Relaxed structures from a DFT study of interstitial C in Al7BN8 (Cm)

They can include metastable forms and reference structures, such as a clean host or a free molecule. Learned potentials proposed many of the starting structures, and made any amorphous part.

A periodic cell (Al42B6CN48), relaxed in r2SCAN:
97
Lattice="9.7657 0 0.0055 4.8829 -9.1373 0.0027 -0.0177 0 -10.5579" pbc="T T T"
Al 5.002 -6.13 -10.549
N 12.872 -6.133 -10.517
N 7.99 -3.017 -10.519
Al 9.886 -3.019 -10.544
Al 5.211 -0.007 -10.499
N 7.246 -0.008 -10.108
Al 7.442 -7.66 -9.663
Al 2.475 -4.582 -9.673
N 5.48 -4.578 -9.659
Al 7.36 -4.57 -9.67
N 10.362 -4.571 -9.655
Al 2.56 -1.493 -9.664
N 5.536 -7.652 -9.65
N 10.252 -7.486 -9.569
N 5.37 -1.666 -9.573
N 10.419 -1.495 -9.647
Al 12.114 -7.416 -9.424
Al 7.232 -1.736 -9.426
Al 4.966 -7.606 -7.875
Al 4.946 -4.584 -7.876
Al 9.83 -4.569 -7.872
Al 9.85 -1.542 -7.872
N 7.883 -7.758 -7.783
Al 9.772 -7.616 -7.81
N 3.029 -4.683 -7.827
N 7.914 -4.47 -7.824
Al 4.891 -1.533 -7.812
N 3.003 -1.394 -7.785
N 12.807 -7.437 -7.71
N 7.924 -1.716 -7.713
N 5.533 -6.089 -7.01
Al 7.365 -6.096 -6.989
N 10.582 -6.083 -7.001
B 12.227 -6.079 -6.956
Al 2.483 -3.056 -6.992
N 5.699 -3.067 -7.007
B 7.344 -3.074 -6.959
N 10.416 -3.061 -7.009
N 0.804 -0.005 -7.034
B 2.433 -0.007 -7.005
N 5.537 -0.005 -7.013
Al 7.381 -0.008 -6.999
N 12.749 -6.063 -5.405
N 7.867 -3.089 -5.409
N 2.987 -0.008 -5.408
Al 4.884 -6.091 -5.293
N 8.017 -6.091 -5.269
Al 9.886 -6.082 -5.257
N 3.134 -3.06 -5.272
Al 5.004 -3.068 -5.262
Al 9.767 -3.06 -5.292
Al 0.129 -0.005 -5.284
Al 4.885 -0.007 -5.285
N 8.018 -0.008 -5.28
N 5.516 -7.592 -4.404
Al 7.39 -7.589 -4.388
N 10.387 -7.636 -4.386
Al 12.262 -7.631 -4.436
N 5.5 -4.604 -4.359
Al 7.378 -4.616 -4.361
Al 2.495 -4.535 -4.363
N 10.382 -4.544 -4.355
Al 2.506 -1.563 -4.389
N 10.397 -1.557 -4.403
N 5.504 -1.515 -4.388
Al 7.38 -1.523 -4.437
N 12.835 -7.704 -2.637
Al 4.998 -7.632 -2.632
Al 9.855 -7.6 -2.602
N 7.952 -7.475 -2.551
Al 4.961 -4.569 -2.587
Al 9.843 -4.582 -2.583
N 3.067 -1.681 -2.552
Al 4.971 -1.549 -2.605
N 7.955 -1.45 -2.639
Al 9.882 -1.518 -2.63
N 7.925 -4.696 -2.518
N 3.044 -4.457 -2.521
B 7.357 -0.005 -2.001
N 5.705 -6.105 -1.754
N 0.787 -0.006 -1.829
N 5.735 -0.006 -1.821
B 7.349 -6.096 -1.734
N 10.44 -6.096 -1.721
Al 12.277 -6.114 -1.713
B 2.463 -3.059 -1.736
N 5.556 -3.053 -1.726
Al 7.394 -3.038 -1.716
N 10.586 -3.044 -1.75
Al 2.609 -0.009 -1.738
C 8.076 -0.006 -0.596
N 7.861 -6.087 -0.157
N 2.979 -3.067 -0.16
Al 0.216 -0.005 -0.086
Al 9.742 -6.058 -0.02
Al 4.858 -3.094 -0.024
N 3.236 -0.008 -0.002

A periodic cell (Al105B15CN120, charge -2), relaxed in r2SCAN:
241
Lattice="9.7746 -9.1373 5.2844 -9.7746 -9.1373 -5.2844 4.8652 -9.1373 -10.5552" pbc="T T T"
Al 0.06 -22.872 -13.143
Al 0.071 -19.808 -13.107
N -1.859 -19.671 -13.066
N -1.859 -16.878 -13.066
Al -4.815 -16.746 -13.145
Al 0.071 -16.741 -13.107
Al 0.06 -13.678 -13.143
N 0.768 -21.373 -12.262
B -2.432 -18.275 -12.284
N 0.671 -18.275 -12.293
N -4.221 -15.227 -12.294
Al -2.38 -15.224 -12.272
N 0.768 -15.176 -12.263
N -1.898 -18.275 -10.682
N -1.909 -12.187 -10.723
N 2.959 -21.367 -10.625
Al 0.016 -18.275 -10.581
N 3.12 -18.274 -10.604
Al -4.865 -15.222 -10.574
N 2.959 -15.182 -10.625
Al -0.007 -12.165 -10.561
N 3.129 -24.383 -10.536
Al 0.115 -21.344 -10.523
N -1.763 -15.218 -10.534
Al 0.115 -15.205 -10.524
N 3.13 -12.166 -10.536
N 5.492 -22.815 -9.654
N 0.606 -19.778 -9.651
Al 2.492 -19.764 -9.694
N 5.483 -19.819 -9.659
N 0.606 -16.771 -9.651
Al 2.492 -16.785 -9.694
Al -2.377 -16.719 -9.652
N 5.483 -16.73 -9.658
N 5.493 -13.735 -9.654
N 5.498 -25.911 -9.639
Al 2.482 -22.9 -9.635
N -4.259 -16.724 -9.647
N -4.266 -13.725 -9.649
Al -2.387 -13.722 -9.649
N 0.598 -13.654 -9.627
Al 2.483 -13.649 -9.635
N 0.63 -10.669 -9.639
Al 2.504 -10.676 -9.65
N 5.499 -10.639 -9.639
Al 4.958 -22.859 -7.879
Al 0.08 -19.812 -7.875
Al 4.945 -19.784 -7.885
Al 4.945 -16.765 -7.885
Al 0.08 -16.737 -7.875
Al -4.813 -13.71 -7.87
Al 0.069 -13.702 -7.853
Al 4.958 -13.691 -7.879
Al -4.839 -10.728 -7.882
Al 4.96 -10.667 -7.86
N -1.806 -10.56 -7.94
Al 0.089 -10.642 -7.853
N 3.043 -22.982 -7.804
N 7.914 -22.712 -7.822
N 7.915 -19.923 -7.829
N 3.029 -19.669 -7.825
N 3.029 -16.881 -7.825
N -1.835 -16.622 -7.807
N 7.915 -16.627 -7.829
N -1.843 -13.812 -7.803
N 7.914 -13.838 -7.821
N 3.043 -13.568 -7.804
N -6.754 -10.808 -7.834
N 3.034 -10.769 -7.796
N 3.033 -7.506 -7.796
B -2.415 -9.137 -7.361
C -4.064 -9.137 -7.088
N 0.659 -21.324 -7.008
Al 2.499 -21.324 -7.008
N 5.699 -21.322 -7.04
B 7.334 -21.328 -7.026
N 10.421 -21.298 -6.994
N 0.818 -18.275 -7.03
B 2.45 -18.275 -7.022
N 5.533 -18.275 -7.013
Al 7.374 -18.275 -7.022
N 10.592 -18.275 -7.022
N 10.421 -15.252 -6.993
N -4.049 -15.233 -7.028
B -2.424 -15.213 -7.002
N 0.659 -15.225 -7.008
Al 2.499 -15.226 -7.007
N 5.699 -15.228 -7.039
B 7.334 -15.222 -7.026
B -7.323 -12.19 -7.021
N -4.221 -12.215 -7.002
N 0.837 -12.181 -7.017
B 2.468 -12.183 -6.995
N 5.554 -12.185 -7.009
Al 7.395 -12.188 -6.987
Al -2.382 -12.136 -6.994
N 5.711 -9.138 -7.016
N 0.599 -9.138 -6.896
Al 2.474 -9.138 -6.949
N -2.866 -9.138 -5.972
N 2.971 -18.275 -5.417
N 12.77 -18.275 -5.408
N -1.9 -15.214 -5.412
N 7.866 -15.225 -5.438
N -6.79 -12.188 -5.424
N 3.029 -12.197 -5.418
N 3.029 -6.077 -5.417
N 3.128 -21.325 -5.279
Al 5.002 -21.331 -5.285
Al 0.133 -18.275 -5.27
Al 4.87 -18.275 -5.291
N 8.016 -18.275 -5.304
Al 9.898 -18.275 -5.265
Al -0.004 -15.221 -5.29
N 3.128 -15.224 -5.279
Al 5.002 -15.219 -5.284
Al 9.768 -15.247 -5.277
Al -4.887 -12.18 -5.282
Al 0.145 -12.17 -5.257
Al 4.91 -12.191 -5.29
N -1.738 -12.122 -5.266
Al -9.741 -9.138 -5.296
N -6.637 -9.137 -5.256
Al 5.034 -9.138 -5.262
N -1.737 -6.152 -5.266
Al 0.146 -6.105 -5.257
N 8.011 -12.194 -5.249
Al -4.729 -9.137 -5.229
N 3.167 -9.137 -5.248
Al 0.11 -9.137 -5.061
N 0.61 -19.825 -4.376
Al 2.49 -19.835 -4.388
N 5.482 -19.789 -4.396
Al 7.363 -19.778 -4.439
Al -2.379 -16.776 -4.378
N 5.482 -16.761 -4.396
Al 7.363 -16.771 -4.438
N 0.61 -16.725 -4.377
Al 2.49 -16.714 -4.388
N 10.404 -16.743 -4.354
Al 12.278 -16.736 -4.365
N -4.265 -13.687 -4.368
N 0.616 -13.736 -4.372
Al 2.497 -13.731 -4.382
N 5.508 -13.688 -4.364
Al 7.387 -13.69 -4.365
Al -2.379 -13.637 -4.373
Al 2.573 -10.654 -4.354
N 5.516 -10.688 -4.362
Al 7.398 -10.693 -4.367
Al -7.246 -10.629 -4.369
Al -7.246 -7.646 -4.369
Al 2.573 -7.621 -4.354
N 0.616 -4.539 -4.372
Al 2.496 -4.544 -4.382
N 10.372 -13.758 -4.343
N -4.327 -10.718 -4.316
N 0.756 -10.718 -4.344
Al -2.424 -10.621 -4.341
Al -2.423 -7.652 -4.34
N -4.326 -7.556 -4.316
N 0.756 -7.557 -4.344
N -1.384 -9.137 -3.997
N 7.968 -16.853 -2.655
Al -0.035 -10.637 -2.652
Al -0.035 -7.637 -2.652
Al 0.091 -16.763 -2.59
Al 9.864 -16.771 -2.568
Al 4.935 -16.684 -2.597
N 3.021 -16.604 -2.55
Al 0.065 -13.681 -2.59
Al 4.962 -13.701 -2.585
Al 9.843 -13.71 -2.568
Al 4.985 -10.646 -2.577
Al 4.986 -7.628 -2.578
Al 0.066 -4.594 -2.59
N -1.83 -16.89 -2.533
N 3.042 -13.818 -2.538
N -1.845 -13.645 -2.532
N 7.931 -13.6 -2.518
N 7.94 -10.789 -2.523
N 3.089 -10.533 -2.513
N 3.089 -7.742 -2.513
N -1.844 -4.629 -2.533
N 3.042 -4.457 -2.538
N -1.922 -10.985 -2.418
N -1.922 -7.289 -2.418
Al -2.321 -9.137 -1.873
N 0.825 -15.221 -1.75
N 0.834 -9.137 -1.768
N 0.825 -3.054 -1.75
N 0.69 -18.275 -1.73
Al 2.545 -18.275 -1.71
Al -2.374 -15.254 -1.712
Al 7.392 -15.276 -1.709
B 2.451 -15.222 -1.736
N 5.554 -15.196 -1.718
N 10.612 -15.232 -1.732
B 12.242 -15.229 -1.711
B -2.44 -12.216 -1.694
N 0.647 -12.16 -1.739
Al 2.483 -12.163 -1.725
N 5.726 -12.179 -1.743
B 7.35 -12.199 -1.718
B 2.457 -9.137 -1.737
N 5.575 -9.137 -1.717
Al 7.409 -9.137 -1.708
B -2.439 -6.059 -1.695
N 0.647 -6.115 -1.74
Al 2.483 -6.112 -1.725
Al -2.374 -3.021 -1.713
N 2.984 -15.224 -0.139
N 7.875 -12.198 -0.128
N 2.996 -9.137 -0.128
Al 0.143 -15.228 0.009
Al 4.887 -15.232 0.002
Al -0.011 -12.182 -0.027
N 3.145 -12.182 0.002
Al 5.024 -12.186 0.011
Al 9.771 -12.19 -0.006
Al 0.129 -9.138 -0.028
Al 4.893 -9.137 -0.009
N 8.033 -9.137 0.02
Al -0.011 -6.094 -0.027
N 3.145 -6.094 0.001
Al 5.024 -6.089 0.012
Al 0.143 -3.047 0.009
Al 7.396 -13.774 0.911
Al 2.505 -13.672 0.888
N 5.51 -13.725 0.916
Al 2.496 -10.692 0.885
N 5.514 -10.635 0.909
Al 7.396 -10.636 0.906
Al 2.496 -7.583 0.885
N 5.514 -7.64 0.91
Al 2.505 -4.603 0.888
Al 4.968 -10.665 2.685
Al 9.866 -10.649 2.694
Al 4.968 -7.61 2.685
N 7.945 -10.522 2.751
B 7.367 -9.137 3.545

A periodic cell (Al42B6CN48, charge -2), relaxed in r2SCAN:
97
Lattice="9.7657 0 0.0055 4.8829 -9.1373 0.0027 -0.0177 0 -10.5579" pbc="T T T"
Al 5.011 -6.116 -10.547
N 12.907 -6.103 -10.534
N 3.106 -0.021 -10.538
Al 9.752 -0.011 -10.547
Al 7.345 -1.548 -9.762
Al 2.534 -4.598 -9.665
N 5.517 -4.552 -9.681
Al 7.408 -4.629 -9.741
N 10.452 -4.597 -9.704
Al 2.456 -1.514 -9.654
N 5.467 -1.543 -9.69
N 5.495 -7.651 -9.631
Al 7.378 -7.661 -9.626
N 10.36 -7.592 -9.635
Al 12.248 -7.579 -9.628
N 10.344 -1.52 -9.628
N 8.126 -4.996 -8.137
N 7.837 -1.51 -7.976
Al 4.961 -7.63 -7.855
Al 9.809 -7.612 -7.858
Al 5.019 -4.581 -7.888
Al 9.881 -4.643 -7.923
Al 4.901 -1.465 -7.915
N 7.892 -7.876 -7.777
N 12.819 -7.476 -7.795
N 3.102 -4.708 -7.829
Al 9.759 -1.614 -7.811
N 3.017 -1.43 -7.827
N 5.642 -2.971 -7.07
N 10.418 -9.128 -7.009
Al 12.264 -9.105 -6.957
Al 7.413 -6.186 -7.023
N 5.568 -6.106 -7.007
N 10.653 -6.127 -7.018
B 12.256 -6.116 -6.998
Al 2.531 -3.086 -7.008
N 10.481 -3.133 -7.044
B 7.131 -2.529 -6.973
B 2.448 -0.053 -7.028
N 0.796 -0.048 -7.021
C 8.015 -2.59 -5.829
N 12.779 -6.073 -5.409
N 3.002 -0.035 -5.42
Al 9.775 -9.133 -5.29
Al 4.891 -6.121 -5.301
N 8.027 -6.124 -5.271
Al 9.913 -6.074 -5.281
N 3.171 -3.047 -5.271
Al 5.053 -3.039 -5.257
Al 9.772 -3.016 -5.27
Al 0.109 -0.031 -5.267
N 12.899 -9.017 -5.219
N 5.524 -7.606 -4.371
Al 7.398 -7.643 -4.394
N 10.381 -7.626 -4.367
N 5.478 -4.632 -4.37
N 10.444 -4.562 -4.38
Al 2.531 -4.534 -4.388
N 7.972 -3.15 -4.404
Al 2.529 -1.562 -4.374
N 5.499 -1.475 -4.357
Al 12.256 -7.576 -4.349
N 10.449 -1.52 -4.337
Al 7.399 -1.401 -4.307
Al 7.338 -4.779 -4.204
Al 4.963 -7.637 -2.593
N 7.934 -7.565 -2.559
Al 9.839 -7.606 -2.591
Al 4.954 -4.576 -2.585
Al 9.832 -4.595 -2.622
Al 4.974 -1.528 -2.585
Al 9.828 -1.507 -2.599
N 12.816 -7.69 -2.522
N 3.049 -4.439 -2.525
N 3.058 -1.671 -2.52
N 7.924 -4.855 -2.425
N 7.918 -1.265 -2.447
N 5.57 -3.056 -1.758
Al 7.42 -3.058 -1.83
N 10.584 -3.049 -1.761
N 10.585 -9.119 -1.736
B 12.25 -9.113 -1.696
N 5.699 -6.118 -1.746
B 7.371 -6.147 -1.695
N 10.438 -6.098 -1.727
Al 12.273 -6.078 -1.696
B 2.466 -3.05 -1.743
N 0.667 -0.006 -1.713
Al 2.504 -0.029 -1.713
N 7.87 -6.189 -0.194
N 12.752 -9.099 -0.125
N 3.01 -3.046 -0.147
Al 9.877 -9.126 0.003
Al 9.766 -6.09 -0.004
Al 4.908 -3.054 -0.037
N 8.021 -3.073 -0.048
Al 9.902 -3.063 0.002

A periodic cell (Al42B6CN48, charge -1, atomic moments summing to 0.6 μB), relaxed in r2SCAN:
97
Lattice="9.7657 0 0.0055 4.8829 -9.1373 0.0027 -0.0177 0 -10.5579" pbc="T T T"
Al 5.009 -6.1 -10.537
N 12.9 -6.093 -10.546
N 8.024 -3.017 -10.545
Al 9.913 -3.025 -10.538
Al 7.341 -1.463 -9.762
N 10.401 -7.582 -9.653
Al 12.285 -7.605 -9.653
Al 2.483 -4.601 -9.664
Al 2.626 -1.495 -9.669
N 5.456 -1.527 -9.727
N 10.531 -1.498 -9.712
N 5.478 -7.658 -9.641
Al 7.369 -7.653 -9.649
N 5.495 -4.55 -9.631
N 10.367 -4.588 -9.647
Al 7.38 -4.516 -9.632
C 8.25 -1.136 -8.075
Al 4.95 -7.641 -7.859
Al 9.846 -7.62 -7.878
Al 4.894 -4.668 -7.863
Al 9.83 -4.538 -7.86
Al 10.103 -1.464 -7.905
N 7.953 -7.753 -7.816
N 12.802 -7.337 -7.793
N 3.006 -4.682 -7.825
N 7.911 -4.538 -7.787
Al 5.222 -1.603 -7.846
N 3.124 -1.409 -7.805
N 7.234 -2.023 -7.732
N 5.832 -9.098 -6.999
B 7.416 -9.121 -6.991
N 10.441 -9.101 -6.995
Al 12.269 -8.942 -7.004
Al 7.381 -6.153 -6.98
N 5.544 -6.147 -6.998
N 10.579 -6.071 -7.029
B 12.22 -6.041 -7.037
Al 2.558 -3.033 -6.99
N 10.462 -3.037 -7.008
N 5.562 -3.271 -6.898
B 7.19 -3.279 -6.912
N 12.751 -6.07 -5.397
N 7.856 -3.111 -5.371
N 3.024 -0.004 -5.391
N 12.909 -9.122 -5.28
Al 4.885 -6.105 -5.283
N 8.017 -6.115 -5.251
Al 9.892 -6.096 -5.276
Al 9.758 -3.05 -5.309
Al 0.143 -0.009 -5.294
Al 4.905 -0.013 -5.292
N 3.103 -3.058 -5.229
Al 4.958 -3.097 -5.195
N 5.507 -7.607 -4.367
Al 7.385 -7.601 -4.368
N 10.391 -7.637 -4.375
Al 12.27 -7.631 -4.383
N 10.366 -4.55 -4.365
Al 2.476 -4.547 -4.362
Al 2.499 -1.553 -4.375
N 10.383 -1.552 -4.38
N 5.506 -1.521 -4.377
Al 7.386 -1.509 -4.419
N 5.496 -4.636 -4.319
Al 7.375 -4.637 -4.343
N 12.822 -7.719 -2.565
Al 4.97 -7.63 -2.595
Al 9.847 -7.599 -2.602
Al 4.96 -4.577 -2.565
Al 9.847 -4.583 -2.583
Al 4.975 -1.532 -2.595
Al 9.843 -1.516 -2.605
N 7.933 -1.409 -2.572
N 7.935 -7.487 -2.529
N 7.934 -4.712 -2.509
N 3.044 -4.45 -2.524
N 3.052 -1.651 -2.532
N 10.601 -9.124 -1.779
B 12.246 -9.103 -1.769
N 10.599 -3.047 -1.751
N 5.718 -6.104 -1.728
B 7.353 -6.093 -1.713
N 10.435 -6.095 -1.722
Al 12.276 -6.099 -1.711
B 2.472 -3.059 -1.73
N 5.563 -3.054 -1.737
Al 7.404 -3.046 -1.722
N 0.675 -0.007 -1.748
Al 2.513 -0.001 -1.721
N 12.765 -9.102 -0.265
N 3.022 -3.073 -0.156
N 7.873 -6.088 -0.116
N 8.051 -9.106 -0.009
Al 9.909 -9.106 -0.019
Al 9.775 -6.088 -0.003
Al 4.907 -3.061 -0.021
Al 0.021 -0.031 -0.02

A periodic cell (Al42B6CN48, charge -1, atomic moments summing to 0.6 μB), relaxed in r2SCAN:
97
Lattice="9.7657 0 0.0055 4.8829 -9.1373 0.0027 -0.0177 0 -10.5579" pbc="T T T"
Al 4.987 -0.004 -10.554
Al 5.002 -6.12 -10.525
Al 9.757 -6.115 -10.547
N 12.893 -6.109 -10.531
Al 9.901 -3.056 -10.524
N 8.01 -3.043 -10.535
Al 9.747 -0.053 -10.529
N 3.125 -0.014 -10.538
Al 7.319 -1.461 -9.867
N 5.47 -1.569 -9.669
N 5.474 -7.673 -9.627
Al 7.359 -7.675 -9.63
N 10.385 -7.616 -9.634
Al 12.272 -7.617 -9.634
Al 2.49 -4.62 -9.642
N 5.503 -4.568 -9.635
N 10.37 -4.616 -9.637
Al 7.384 -4.547 -9.62
Al 2.532 -1.525 -9.645
N 10.443 -1.542 -9.635
N 8.032 -0.879 -8.333
Al 4.931 -7.643 -7.85
Al 9.836 -7.636 -7.857
Al 4.96 -4.625 -7.854
Al 5.002 -1.535 -7.854
N 7.931 -7.775 -7.793
N 12.788 -7.346 -7.771
N 3.064 -4.69 -7.816
Al 9.846 -4.574 -7.847
N 7.926 -4.542 -7.781
Al 9.933 -1.534 -7.817
N 3.08 -1.418 -7.797
C 8.134 -1.914 -7.298
N 5.77 -9.13 -6.998
Al 12.259 -8.968 -6.988
Al 7.384 -6.152 -6.963
N 5.546 -6.133 -6.983
N 10.582 -6.103 -7.011
B 12.235 -6.057 -7.018
Al 2.57 -3.07 -6.973
N 5.672 -3.106 -6.989
N 10.538 -3.121 -6.993
B 2.482 -0.006 -6.99
N 5.551 -0.005 -6.988
B 7.296 -3.171 -6.872
N 12.746 -6.083 -5.386
N 3.003 -0.029 -5.383
N 12.89 -9.112 -5.254
Al 4.876 -6.123 -5.27
Al 9.893 -6.101 -5.256
N 7.827 -3.176 -5.266
Al 9.731 -3.054 -5.333
Al 0.119 -0.031 -5.279
Al 4.891 -0.022 -5.274
N 8.016 -6.145 -5.234
N 3.162 -3.064 -5.231
Al 5.027 -3.087 -5.228
N 10.381 -7.651 -4.358
N 5.501 -7.624 -4.353
Al 7.378 -7.63 -4.356
Al 12.256 -7.631 -4.365
N 10.374 -4.553 -4.354
Al 2.485 -4.544 -4.368
Al 2.492 -1.58 -4.374
N 10.375 -1.571 -4.371
N 5.511 -1.519 -4.362
Al 7.391 -1.52 -4.398
Al 7.367 -4.69 -4.301
N 5.49 -4.646 -4.327
Al 4.962 -7.653 -2.577
N 12.811 -7.723 -2.555
Al 9.834 -7.617 -2.585
Al 4.949 -4.587 -2.564
Al 9.848 -4.601 -2.578
Al 4.968 -1.551 -2.589
Al 9.842 -1.534 -2.591
N 7.93 -1.423 -2.551
N 7.922 -7.52 -2.509
N 7.929 -4.75 -2.48
N 3.035 -4.46 -2.516
N 3.045 -1.672 -2.525
B 12.241 -9.102 -1.769
N 5.7 -0.007 -1.759
N 5.709 -6.119 -1.721
B 7.347 -6.117 -1.694
N 10.43 -6.114 -1.709
Al 12.27 -6.108 -1.695
B 2.464 -3.074 -1.72
N 5.556 -3.068 -1.721
Al 7.399 -3.076 -1.723
N 10.592 -3.065 -1.735
N 0.663 -0.029 -1.713
Al 2.5 -0.031 -1.701
N 12.753 -9.09 -0.279
N 7.872 -6.119 -0.102
N 3.003 -3.082 -0.135
Al 4.89 -3.084 -0.006

A periodic cell (Al42B6CN48, charge -1, atomic moments summing to 0.6 μB), relaxed in r2SCAN:
97
Lattice="9.7657 0 0.0055 4.8829 -9.1373 0.0027 -0.0177 0 -10.5579" pbc="T T T"
Al 9.887 -9.125 -10.506
Al 4.977 -6.106 -10.526
Al 9.746 -6.066 -10.52
N 12.882 -6.088 -10.521
N 8.006 -3.053 -10.52
Al 4.874 -3.03 -10.542
Al 9.902 -3.042 -10.516
N 3.134 -0.001 -10.528
Al 9.747 -0.002 -10.545
Al 7.323 -4.627 -9.82
Al 7.397 -1.503 -9.654
N 10.428 -1.488 -9.671
Al 7.375 -7.652 -9.622
N 5.485 -7.638 -9.618
N 10.363 -7.576 -9.608
Al 12.248 -7.575 -9.613
Al 2.513 -4.58 -9.637
N 10.425 -4.569 -9.633
N 5.469 -4.54 -9.635
Al 2.521 -1.499 -9.635
N 5.506 -1.547 -9.615
N 8.04 -5.152 -8.249
N 8.063 -1.238 -7.997
Al 9.865 -1.468 -7.894
N 7.916 -7.881 -7.765
Al 4.926 -7.617 -7.843
Al 9.824 -7.609 -7.831
N 12.792 -7.395 -7.762
N 3.051 -4.666 -7.786
Al 4.955 -4.592 -7.836
Al 9.9 -4.564 -7.818
Al 4.996 -1.497 -7.824
N 3.088 -1.421 -7.797
C 8.102 -4.212 -7.162
N 5.737 -9.12 -6.997
N 10.433 -9.116 -6.956
Al 12.276 -9.052 -6.982
Al 7.351 -6.293 -6.963
N 5.532 -6.106 -6.971
N 10.623 -6.097 -6.985
B 12.226 -6.085 -6.983
Al 2.531 -3.021 -6.97
N 10.494 -2.96 -7.022
B 2.469 -0.034 -6.996
N 5.647 -3.05 -6.897
B 7.114 -3.268 -6.536
N 12.746 -6.072 -5.364
Al 9.672 -3.076 -5.364
N 2.973 -0.029 -5.369
Al 9.745 -9.122 -5.252
Al 4.864 -6.097 -5.254
Al 9.858 -6.077 -5.263
Al 0.108 -0.017 -5.264
N 12.877 -9.11 -5.231
N 7.978 -6.144 -5.224
N 3.102 -3.048 -5.216
Al 4.944 -3.031 -5.152
N 7.745 -2.982 -5.155
Al 12.243 -7.615 -4.354
Al 2.45 -4.536 -4.358
N 10.334 -4.535 -4.362
Al 2.442 -1.565 -4.355
N 10.328 -1.573 -4.361
N 5.479 -7.606 -4.346
Al 7.353 -7.632 -4.342
N 10.365 -7.619 -4.339
N 5.47 -4.605 -4.32
Al 7.348 -4.647 -4.301
N 5.452 -1.465 -4.304
Al 7.326 -1.407 -4.274
Al 4.932 -7.627 -2.574
Al 9.826 -7.595 -2.561
Al 9.826 -4.576 -2.574
Al 9.826 -1.511 -2.575
N 12.786 -7.718 -2.516
N 7.91 -7.518 -2.529
N 7.912 -4.71 -2.495
Al 4.935 -4.563 -2.549
N 3.019 -4.439 -2.512
N 3.01 -1.654 -2.506
Al 4.923 -1.517 -2.538
N 7.91 -1.362 -2.475
N 5.534 -9.132 -1.715
N 10.574 -9.122 -1.71
B 12.225 -9.111 -1.689
N 5.686 -6.102 -1.727
B 7.346 -6.141 -1.726
N 10.414 -6.083 -1.697
Al 12.251 -6.084 -1.683
B 2.449 -3.042 -1.711
N 5.543 -3.041 -1.705
Al 7.387 -3.031 -1.701
N 10.578 -3.044 -1.73
Al 2.489 -0.006 -1.684
N 12.743 -9.098 -0.159
N 7.859 -6.155 -0.222
N 3.01 -3.039 -0.129
